Relaxed surfaces of CuCNS (R3m)

Miller indices refer to the conventional cell with roughly a = 3.9 Å, c = 16.4 Å. A slab's termination, or an adsorbate's site, needn't be the most stable one. Unless it was free, the lattice is the bulk crystal's, which may come from another functional.

A (11-20) slab (7 C, 7 Cu, 7 N and 7 S atoms), relaxed in r2SCAN:
28
Lattice="5.8806 0 0 -2.4404 6.0908 0 0 0 25.5048" pbc="T T F"
S 4.345 1.775 6.897
C 2.835 1.176 7.219
N 1.746 0.807 7.403
Cu -0.039 0.423 7.777
Cu 4.712 2.891 8.877
N 0.52 3.72 8.97
C 1.603 4.143 8.987
S 3.174 4.685 9
Cu -2.418 6.055 10.838
N 1.774 0.654 10.884
C 2.855 1.088 10.871
S 4.393 1.716 10.854
Cu -1.199 3.013 12.752
N 0.553 3.706 12.752
C 1.634 4.141 12.752
S 3.173 4.763 12.752
N 1.774 0.654 14.621
C 2.855 1.088 14.633
S 4.393 1.716 14.651
Cu -2.418 6.055 14.667
N 0.52 3.72 16.534
C 1.603 4.143 16.518
S 3.174 4.685 16.505
Cu 4.712 2.891 16.628
Cu -0.039 0.423 17.728
N 1.746 0.807 18.102
C 2.835 1.176 18.285
S 4.345 1.775 18.608

A (10-11) slab (5 C, 5 Cu, 5 N and 5 S atoms), relaxed in r2SCAN with the first 4 atoms held:
20
Lattice="3.7883 0 0 -1.8941 5.5672 0 0 0 27.9325" pbc="T T F"
S 1.894 0.354 13.504
C 0 4.292 13.83
N 0 3.15 14.059
Cu 0 1.303 14.429
S 0 4.669 7.068
C 0 3.07 7.48
N 0 1.929 7.727
Cu 0 0.051 7.92
S 1.894 5.329 10.293
C 1.894 3.717 10.688
N 1.894 2.58 10.943
Cu 1.894 0.711 11.158
S 0 1.02 16.723
C 1.894 4.973 17.116
N 1.894 3.835 17.37
Cu 1.894 1.972 17.631
S 1.894 1.502 19.951
Cu 0 2.479 20.244
C 0 5.446 20.261
N 0 4.297 20.444
